Relaxed structures from a DFT study of the gas-phase silylation Cu(Me-amd) + Si2H6 → Cu(SiH3) + SiH3N(C(CH3)(NCH3))(CH3); Me-amd: N,N'-dimethylacetamidinate

They can include metastable forms and fragments. Learned potentials proposed many of the starting structures.

A free molecule (4 C, 12 H, 2 N and 1 Si atoms, singlet), relaxed in ωB97X-D3(BJ):
19
pbc="F F F"
C -2.049 1.364 -0.902
H -3.064 1.017 -1.145
H -1.631 1.825 -1.816
H -2.146 2.156 -0.137
N -1.265 0.238 -0.438
C -0.041 0.364 -0.091
C 0.788 1.623 -0.099
H 1.673 1.497 -0.741
H 1.149 1.852 0.916
H 0.21 2.48 -0.465
N 0.551 -0.811 0.333
C 1.933 -0.873 0.772
H 2.639 -0.587 -0.027
H 2.122 -0.227 1.646
H 2.165 -1.905 1.066
Si -0.572 -2.164 0.269
H -1.718 -2.042 1.2
H 0.278 -3.293 0.758
H -1.02 -2.513 -1.099

The products' complex (4 C, 1 Cu, 15 H, 2 N and 2 Si atoms, singlet), relaxed in ωB97X-D3(BJ):
24
pbc="F F F"
Cu 1.059 0.223 1.594
C -1.251 -1.367 1.6
H -2.276 -0.991 1.745
H -1.296 -2.423 1.286
H -0.744 -1.333 2.573
N -0.495 -0.545 0.649
C -0.899 -0.435 -0.575
C -2.133 -1.119 -1.111
H -2.834 -0.377 -1.519
H -2.651 -1.696 -0.34
H -1.863 -1.801 -1.931
N -0.184 0.335 -1.454
C -0.632 0.458 -2.843
H -0.656 -0.516 -3.355
H -1.63 0.919 -2.915
H 0.07 1.102 -3.386
Si 2.683 0.877 3.052
H 3.577 -0.213 3.572
H 3.658 1.866 2.471
H 2.213 1.561 4.306
Si 1.275 1.184 -0.922
H 0.96 2.175 0.136
H 1.729 1.889 -2.147
H 2.319 0.225 -0.483

The reactants' complex (4 C, 1 Cu, 15 H, 2 N and 2 Si atoms, singlet), relaxed in ωB97X-D3(BJ):
24
pbc="F F F"
Cu 0.099 0.638 0.797
C -1.034 -2.443 0.688
H -1.164 -2.405 1.78
H -0.363 -3.295 0.472
H -2.024 -2.673 0.251
N -0.502 -1.18 0.241
C -0.188 -0.905 -1.018
C -0.352 -1.852 -2.178
H -1.005 -1.4 -2.94
H -0.781 -2.814 -1.871
H 0.624 -2.034 -2.654
N 0.3 0.323 -1.16
C 0.699 0.865 -2.434
H 1.04 1.902 -2.294
H 1.535 0.306 -2.897
H -0.128 0.892 -3.169
Si -0.064 0.974 3.033
H -1.253 1.756 3.458
H 1.112 1.427 3.821
H -0.295 -0.46 3.372
Si 0.8 2.731 1.214
H 2.267 2.679 0.981
H 0.556 3.558 2.426
H 0.119 3.411 0.078
